Relaxed surfaces of Ho3P2Se (P-3m1)

Miller indices refer to the conventional cell with roughly a = 4.0 Å, c = 9.9 Å. A slab's termination, or an adsorbate's site, needn't be the most stable one. Unless it was free, the lattice is the bulk crystal's, which may come from another functional.

A (10-12) slab (9 Ho, 6 P and 3 Se atoms), relaxed in RPBE:
18
Lattice="4.0365 0 0 0 12.1844 0 0 0 21.2995" pbc="T T F"
Se 0 4.078 7.635
P 0 0.022 7.744
P 0 8.19 7.714
Ho 2.018 1.885 7.887
Ho 2.018 6.316 7.941
Ho 2.018 10.166 7.954
Se 2.018 2.081 10.65
P 2.018 6.169 10.626
Ho 0 8.173 10.65
Ho 0 12.056 10.618
Ho 0 4.289 10.681
P 2.018 10.177 10.674
Ho 2.018 6.179 13.345
Ho 2.018 2.276 13.413
Ho 2.018 10.029 13.358
P 0 4.139 13.556
P 0 8.156 13.585
Se 0 0.083 13.665

A (10-12) slab with N added as an adsorbate (18 Ho, 1 N, 12 P and 6 Se atoms), relaxed in RPBE with the first 22 atoms held:
37
Lattice="8.073 0 0 0 12.1844 0 0 0 21.2995" pbc="T T F"
Se 0 4.078 6.385
Se 4.036 4.078 6.385
P 0 0.022 6.494
P 4.036 0.022 6.494
P 0 8.19 6.464
P 4.036 8.19 6.464
Ho 2.018 1.885 6.637
Ho 6.055 1.885 6.637
Ho 2.018 6.316 6.691
Ho 6.055 6.316 6.691
Ho 2.018 10.166 6.704
Ho 6.055 10.166 6.704
Se 2.018 2.081 9.4
Se 6.055 2.081 9.4
P 2.018 6.169 9.376
P 6.055 6.169 9.376
Ho 0 8.173 9.4
Ho 4.036 8.173 9.4
P 2.018 10.177 9.424
P 6.055 10.177 9.424
Ho 0 12.056 9.368
Ho 4.036 12.056 9.368
Ho 0 4.282 9.408
Ho 4.036 4.285 9.456
Ho 2.063 6.245 12.1
Ho 6.01 6.245 12.1
Ho 2.021 10.057 12.11
Ho 6.052 10.057 12.11
Ho 1.873 2.32 12.325
Ho 6.2 2.32 12.325
P 4.036 4.171 12.301
P 0 4.359 12.273
P 0 8.189 12.309
Se 0 12.13 12.307
Se 4.037 0.109 12.388
P 4.036 8.203 12.359
N 0 2.925 13.285
